Relaxed structures: I-42d AgGaSe2(103) on I-42d CuAlTe2(103)

1 cell of AgGaSe2(103) on 1 of CuAlTe2(103), with [010] along [010]; the film is strained by +3.0% and +0.6% in the plane and −1.8% along its normal. The learned potential PET-MAD placed the film on the substrate, for up to three pairs of terminations. DFT then relaxed up to 6 Å on each side of the interface, with the rest of the substrate held and the rest of the film rigid, and the same atoms of each slab alone.

The interface (16 Ag, 12 Al, 12 Cu, 16 Ga, 32 Se and 24 Te atoms), relaxed in r2SCAN+rVV10:
112
Lattice="6.0173 0 0 -3.0086 10.8273 0 0 0 57.6" pbc="T T F"
Te 1.397 9.537 6.696
Te 1.445 5.44 7.287
Cu 2.523 7.644 7.96
Te 1.476 1.235 8.2
Cu 2.894 10.008 8.739
Al 2.328 3.642 8.794
Al 0.044 9.999 8.8
Te -1.38 7.777 9.374
Cu 0.356 5.501 9.58
Te 4.558 3.654 10.166
Cu 0.112 1.483 10.39
Te 1.502 10.383 11.031
Al 3.035 8.252 11.384
Te 1.451 6.178 11.818
Al 3.009 4.098 12.233
Te 1.504 1.974 12.619
Cu 0 10.766 13.064
Te -1.451 8.686 13.479
Cu 0 6.606 13.895
Te 4.513 4.571 14.34
Al 0 2.446 14.726
Te 4.459 0.367 15.141
Al 3.009 9.114 15.556
Te 1.504 6.99 15.942
Cu 3.009 4.955 16.387
Te 1.558 2.875 16.803
Cu 3.009 0.795 17.218
Te -1.504 9.587 17.663
Al 0 7.463 18.049
Te 4.459 5.383 18.465
Al 0 3.303 18.88
Te 4.513 1.179 19.266
Cu 3.009 9.971 19.711
Te 1.558 7.891 20.126
Cu 3.034 5.826 20.564
Te 1.513 3.788 20.974
Al 3.006 1.661 21.366
Te -1.547 10.4 21.776
Al 0.001 8.312 22.193
Te -1.488 6.194 22.634
Cu 0.019 4.151 23.023
Te 4.562 2.09 23.441
Cu -0.003 0.02 23.82
Te 1.545 8.788 24.255
Al 3.029 6.697 24.745
Te 1.511 4.588 25.071
Al 3.036 2.509 25.543
Te 1.41 0.482 25.894
Ag -0.035 9.117 26.494
Se -1.741 7.119 26.76
Ag -0.196 4.994 27.202
Se 4.369 2.821 27.508
Ga -0.134 0.967 27.935
Se 1.618 9.77 28.437
Ga 2.921 7.744 28.672
Se 1.409 5.894 29.126
Ag 2.84 3.728 29.513
Se 1.244 1.624 29.822
Ag -0.24 10.354 30.29
Se -1.599 8.116 30.531
Ga -0.073 6.292 30.983
Se 4.654 4.271 31.372
Ga -0.076 2.246 31.743
Se 4.444 0.393 32.195
Ag 2.881 9.017 32.518
Se 1.259 6.945 32.888
Ag 2.865 4.867 33.263
Se 1.438 2.653 33.581
Ga 2.922 0.775 34.033
Se -1.373 9.569 34.425
Ga -0.089 7.532 34.807
Se 4.444 5.652 35.255
Ag -0.128 3.448 35.579
Se 4.268 1.376 35.948
Ag 2.865 10.126 36.324
Se 1.438 7.912 36.642
Ga 2.922 6.033 37.094
Se 1.635 4.001 37.486
Ga 2.919 1.963 37.868
Se 1.436 0.083 38.316
Ag -0.128 8.707 38.639
Se -1.749 6.634 39.009
Ag -0.144 4.557 39.385
Se 4.446 2.343 39.703
Ga -0.087 0.464 40.155
Se 1.635 9.259 40.547
Ga 2.919 7.222 40.929
Se 1.436 5.341 41.377
Ag 2.881 3.138 41.7
Se 1.259 1.065 42.07
Ag -0.144 9.815 42.446
Se -1.571 7.601 42.763
Ga -0.087 5.723 43.215
Se 4.644 3.69 43.608
Ga -0.089 1.653 43.99
Se 1.436 10.599 44.438
Ag 2.881 8.396 44.761
Se 1.259 6.324 45.131
Ag 2.874 4.253 45.548
Se 1.426 2.047 45.847
Ga 2.956 0.186 46.284
Se -1.401 9.001 46.651
Ga -0.051 7.048 47.054
Se 4.59 5.024 47.47
Ag -0.085 2.74 47.963
Se 4.211 0.733 48.254
Ga 2.596 5.292 48.685
Se 1.46 7.343 48.897
Ag 3.213 9.482 48.851
Ga 2.345 1.264 49.653
Se 1.595 3.552 49.908
Se -1.892 10.712 50.918

The strained slab of I-42d AgGaSe2(103) alone (16 Ag, 16 Ga and 32 Se atoms), relaxed in r2SCAN+rVV10:
64
Lattice="6.0173 0 0 -3.0086 10.8273 0 0 0 38.4" pbc="T T F"
Se -1.999 7.221 7.026
Se 4.343 2.76 7.556
Ag -0.197 8.746 7.772
Ag -0.786 5.155 8.073
Ga 5.504 1.267 8.812
Se 1.751 9.817 8.894
Ga 3.032 7.666 9.097
Se 1.415 5.849 9.536
Ag 3.109 3.752 9.676
Se 1.306 1.677 10.281
Ag -0.222 10.301 10.674
Se -1.588 8.073 11.041
Ga -0.02 6.257 11.43
Se 4.652 4.259 11.824
Ga -0.053 2.259 12.224
Se 4.465 0.392 12.657
Ag 2.901 9.016 12.98
Se 1.279 6.943 13.35
Ag 2.885 4.866 13.726
Se 1.458 2.652 14.044
Ga 2.942 0.774 14.496
Se -1.353 9.568 14.888
Ga -0.069 7.531 15.27
Se -1.553 5.65 15.718
Ag -0.108 3.447 16.041
Se 4.288 1.374 16.411
Ag 2.885 10.124 16.787
Se 1.458 7.91 17.104
Ga 2.942 6.032 17.556
Se 1.655 3.999 17.949
Ga 2.939 1.962 18.331
Se 1.456 0.081 18.779
Ag -0.108 8.705 19.102
Se -1.729 6.633 19.472
Ag -0.124 4.555 19.848
Se 4.466 2.341 20.165
Ga -0.067 0.463 20.617
Se 1.655 9.258 21.01
Ga 2.939 7.22 21.392
Se 1.456 5.34 21.84
Ag 2.901 3.136 22.163
Se 1.279 1.064 22.533
Ag -0.124 9.814 22.908
Se -1.551 7.6 23.226
Ga -0.067 5.721 23.678
Se 4.664 3.689 24.07
Ga -0.069 1.651 24.453
Se 1.456 10.598 24.901
Ag 2.901 8.395 25.224
Se 1.279 6.322 25.594
Ag 2.894 4.251 26.011
Se 1.446 2.045 26.31
Ga 2.976 0.185 26.747
Se -1.381 9 27.114
Ga -0.031 7.047 27.517
Se 4.61 5.023 27.933
Ag -0.065 2.738 28.426
Se 4.231 0.731 28.717
Ga 2.616 5.29 29.148
Ag 3.234 9.481 29.314
Se 1.48 7.341 29.36
Ga 2.365 1.262 30.116
Se 1.615 3.551 30.371
Se -1.871 10.711 31.381

The interface (16 Ag, 12 Al, 12 Cu, 16 Ga, 32 Se and 24 Te atoms), relaxed in r2SCAN+rVV10:
112
Lattice="6.0173 0 0 -3.0086 10.8273 0 0 0 57.6" pbc="T T F"
Te 1.378 0.343 6.796
Te -1.577 6.945 7.689
Al -0.58 9.341 8.046
Te 4.505 2.772 8.665
Cu 0.205 0.694 9.018
Al -0.421 5.061 8.997
Te 1.544 9.521 9.569
Cu 3.125 7.452 9.872
Te 1.629 5.407 10.505
Al 3.04 3.161 10.791
Te 1.439 1.139 11.243
Al 0.028 9.921 11.667
Te -1.5 7.807 12.033
Cu 0 5.75 12.486
Te 4.566 3.67 12.902
Cu 0 1.59 13.317
Te 1.504 10.382 13.762
Al 3.009 8.258 14.148
Te 1.451 6.178 14.564
Al 3.009 4.098 14.979
Te 1.504 1.974 15.365
Cu 0 10.766 15.81
Te -1.451 8.686 16.225
Cu 0 6.606 16.641
Te 4.513 4.571 17.086
Al 0 2.446 17.472
Te 4.459 0.367 17.887
Al 3.009 9.114 18.302
Te 1.504 6.99 18.688
Cu 3.009 4.955 19.133
Te 1.558 2.875 19.549
Cu 3.009 0.795 19.964
Te -1.504 9.587 20.409
Al 0 7.463 20.795
Te 4.457 5.387 21.202
Al -0.002 3.311 21.62
Te 4.527 1.171 21.998
Cu 3.034 9.97 22.475
Te 1.571 7.896 22.868
Cu 3.045 5.83 23.296
Te 1.503 3.807 23.723
Al 2.996 1.673 24.073
Te -1.54 10.406 24.562
Al 0.073 8.361 24.979
Te -1.464 6.233 25.334
Cu 0.033 4.192 25.816
Te 4.549 2.109 26.138
Cu 2.929 10.801 26.597
Se 1.548 8.774 26.843
Ga 2.874 6.747 27.293
Se 1.534 4.701 27.651
Ga 2.863 2.67 28.067
Se 1.337 0.769 28.443
Ag -0.199 9.414 28.782
Se -1.775 7.321 29.204
Ag -0.248 5.165 29.57
Se 4.31 3.022 29.979
Ga -0.15 1.184 30.319
Se 1.579 9.987 30.707
Ga 2.888 7.979 31.096
Se 1.354 6.138 31.513
Ag 2.746 3.966 31.95
Se 1.198 1.829 32.229
Ag -0.186 10.611 32.608
Se -1.613 8.397 32.925
Ga -0.128 6.519 33.377
Se 4.602 4.486 33.77
Ga -0.131 2.449 34.152
Se 4.403 0.568 34.6
Ag 2.839 9.192 34.923
Se 1.218 7.12 35.293
Ag 2.823 5.042 35.668
Se 1.396 2.829 35.986
Ga 2.88 0.95 36.438
Se -1.415 9.745 36.831
Ga -0.131 7.707 37.212
Se -1.614 5.827 37.661
Ag -0.17 3.623 37.984
Se 4.226 1.551 38.354
Ag 2.823 10.301 38.729
Se 1.396 8.087 39.047
Ga 2.88 6.208 39.499
Se 1.594 4.176 39.891
Ga 2.878 2.138 40.273
Se 1.394 0.258 40.721
Ag -0.17 8.882 41.045
Se -1.791 6.809 41.414
Ag -0.186 4.732 41.79
Se 4.405 2.518 42.108
Ga -0.128 0.639 42.56
Se 1.594 9.434 42.952
Ga 2.878 7.397 43.334
Se 1.394 5.516 43.782
Ag 2.839 3.313 44.105
Se 1.218 1.24 44.475
Ag -0.186 9.99 44.851
Se -1.613 7.776 45.169
Ga -0.128 5.898 45.621
Se 4.578 3.902 46.024
Ga -0.08 1.906 46.405
Se 4.364 0.089 46.787
Ag 2.704 8.678 47.122
Se 1.246 6.484 47.548
Ag 3.029 4.432 48.161
Se 1.368 2.307 48.289
Ga 2.968 0.479 48.743
Se -1.339 9.156 48.907
Ga -0.566 6.889 49.036
Ag -0.816 3.001 49.773
Ag 2.752 10.247 50.059
Se 4.292 5.396 50.298
Se 3.953 0.932 50.815

The strained slab of I-42d AgGaSe2(103) alone (16 Ag, 16 Ga and 32 Se atoms), relaxed in r2SCAN+rVV10:
64
Lattice="6.0173 0 0 -3.0086 10.8273 0 0 0 38.4" pbc="T T F"
Se 1.024 8.278 7.042
Se 1.562 4.617 8.048
Ga 2.273 6.915 8.306
Se 1.429 0.82 9.03
Ag 0.183 9.548 9.081
Ga 2.557 2.876 9.261
Se -1.855 7.453 9.671
Ag -0.137 5.452 9.945
Se 4.559 3.134 10.448
Ga -0.078 1.113 10.888
Se 1.575 9.996 11.293
Ga 2.916 7.978 11.653
Se 1.386 6.123 12.082
Ag 2.87 3.927 12.371
Se 1.228 1.854 12.798
Ag -0.176 10.617 13.171
Se -1.603 8.403 13.489
Ga -0.119 6.525 13.941
Se 4.612 4.492 14.334
Ga -0.121 2.454 14.716
Se 4.412 0.574 15.164
Ag 2.849 9.198 15.487
Se 1.227 7.125 15.857
Ag 2.833 5.048 16.232
Se 1.406 2.834 16.55
Ga 2.89 0.956 17.002
Se -1.405 9.75 17.395
Ga -0.121 7.713 17.776
Se -1.605 5.832 18.225
Ag -0.16 3.629 18.548
Se 4.236 1.557 18.918
Ag 2.833 10.306 19.293
Se 1.406 8.092 19.611
Ga 2.89 6.214 20.063
Se 1.603 4.181 20.455
Ga 2.888 2.144 20.837
Se 1.404 0.263 21.285
Ag -0.16 8.887 21.609
Se -1.781 6.815 21.978
Ag -0.176 4.737 22.354
Se 4.415 2.523 22.672
Ga -0.119 0.645 23.124
Se 1.603 9.44 23.516
Ga 2.888 7.402 23.898
Se 1.404 5.522 24.346
Ag 2.849 3.318 24.669
Se 1.227 1.246 25.039
Ag -0.176 9.996 25.415
Se -1.603 7.782 25.733
Ga -0.119 5.903 26.185
Se 4.587 3.907 26.588
Ga -0.071 1.912 26.969
Se 4.374 0.095 27.351
Ag 2.713 8.684 27.686
Se 1.256 6.489 28.112
Ag 3.039 4.438 28.725
Se 1.378 2.313 28.853
Ga 2.978 0.485 29.306
Se -1.329 9.162 29.471
Ga -0.556 6.895 29.6
Ag -0.806 3.007 30.337
Ag 2.761 10.253 30.623
Se 4.301 5.402 30.862
Se 3.963 0.938 31.379

The interface (16 Ag, 12 Al, 12 Cu, 16 Ga, 32 Se and 24 Te atoms), relaxed in r2SCAN+rVV10:
112
Lattice="6.0173 0 0 -3.0086 10.8273 0 0 0 57.6" pbc="T T F"
Te 1.397 9.537 6.896
Te 1.445 5.44 7.486
Cu 2.523 7.644 8.159
Te 1.476 1.235 8.399
Cu 2.894 10.008 8.938
Al 2.328 3.642 8.994
Al 0.044 9.999 9
Te -1.38 7.777 9.574
Cu 0.356 5.501 9.779
Te 4.558 3.654 10.365
Cu 0.112 1.483 10.59
Te 1.502 10.383 11.231
Al 3.035 8.252 11.584
Te 1.451 6.178 12.017
Al 3.009 4.098 12.432
Te 1.504 1.974 12.818
Cu 0 10.766 13.263
Te -1.451 8.686 13.679
Cu 0 6.606 14.094
Te 4.513 4.571 14.539
Al 0 2.446 14.925
Te 4.459 0.367 15.34
Al 3.009 9.114 15.756
Te 1.504 6.99 16.142
Cu 3.009 4.955 16.587
Te 1.558 2.875 17.002
Cu 3.009 0.795 17.417
Te -1.504 9.587 17.862
Al 0 7.463 18.248
Te 4.459 5.383 18.664
Al 0 3.303 19.079
Te 4.513 1.179 19.465
Cu 3.009 9.971 19.91
Te 1.558 7.891 20.326
Cu 3 5.814 20.721
Te 1.51 3.774 21.182
Al 2.992 1.632 21.566
Te -1.554 10.376 21.991
Al 0.069 8.333 22.456
Te -1.489 6.204 22.737
Cu -0.03 4.152 23.198
Te 4.551 2.081 23.648
Cu 2.999 10.806 24.064
Te 1.47 8.803 24.621
Al 3.091 6.777 24.851
Te 1.494 4.624 25.221
Al 3.014 2.482 25.743
Te 1.528 0.366 26.078
Se -1.522 7.164 26.724
Ga -0.227 5.23 27.196
Se 4.553 3.087 27.588
Ga -0.014 1.012 28.049
Se 1.366 10.098 28.303
Ag 2.807 7.924 28.667
Se 1.209 5.777 29.061
Ag 2.752 3.674 29.499
Se 1.361 1.508 29.958
Ga -0.057 10.487 30.2
Se -1.389 8.477 30.59
Ga -0.099 6.468 30.984
Se 4.39 4.614 31.401
Ag -0.271 2.44 31.887
Se 4.253 0.283 32.146
Ag 2.855 9.065 32.504
Se 1.428 6.851 32.822
Ga 2.912 4.973 33.274
Se 1.625 2.94 33.666
Ga 2.91 0.903 34.048
Se -1.583 9.849 34.497
Ag -0.138 7.646 34.82
Se 4.258 5.574 35.19
Ag -0.154 3.496 35.565
Se 4.436 1.282 35.883
Ga 2.912 10.231 36.335
Se 1.625 8.198 36.727
Ga 2.91 6.161 37.109
Se 1.426 4.28 37.557
Ag 2.871 2.077 37.881
Se 1.249 0.005 38.251
Ag -0.154 8.754 38.626
Se -1.581 6.541 38.944
Ga -0.097 4.662 39.396
Se 4.634 2.63 39.788
Ga -0.099 0.592 40.17
Se 1.426 9.539 40.618
Ag 2.871 7.335 40.941
Se 1.249 5.263 41.311
Ag 2.855 3.186 41.687
Se 1.428 0.972 42.005
Ga -0.097 9.921 42.457
Se -1.383 7.888 42.849
Ga -0.099 5.851 43.231
Se 4.434 3.97 43.679
Ag -0.138 1.766 44.002
Se 1.249 10.521 44.372
Ag 2.855 8.444 44.748
Se 1.428 6.23 45.065
Ga 2.912 4.352 45.518
Se 1.601 2.356 45.921
Ga 2.96 0.36 46.302
Se -1.621 9.37 46.684
Ag -0.273 7.132 47.018
Se 4.287 4.937 47.444
Ag 0.052 2.886 48.057
Se 4.408 0.761 48.186
Ga 3 9.76 48.639
Se 1.702 7.61 48.804
Ga 2.474 5.343 48.933
Ag 2.224 1.455 49.67
Ag -0.225 8.701 49.956
Se 1.315 3.85 50.195
Se -2.032 10.213 50.712
